Relaxed surfaces of TiS2 (R-3m)

Miller indices refer to the conventional cell with roughly a = 3.4 Å, c = 25.5 Å. A slab's termination, or an adsorbate's site, needn't be the most stable one. Unless it was free, the lattice is the bulk crystal's, which may come from another functional.

A (0001) slab (4 S and 2 Ti atoms), relaxed in r2SCAN+rVV10:
6
Lattice="3.4102 0 0 -1.7051 2.9533 0 0 0 23.8131" pbc="T T F"
S 0 0 7.345
Ti 1.705 0.984 8.752
S 0 1.969 10.155
S 0 1.969 13.658
Ti 0 0 15.061
S 1.705 0.984 16.468
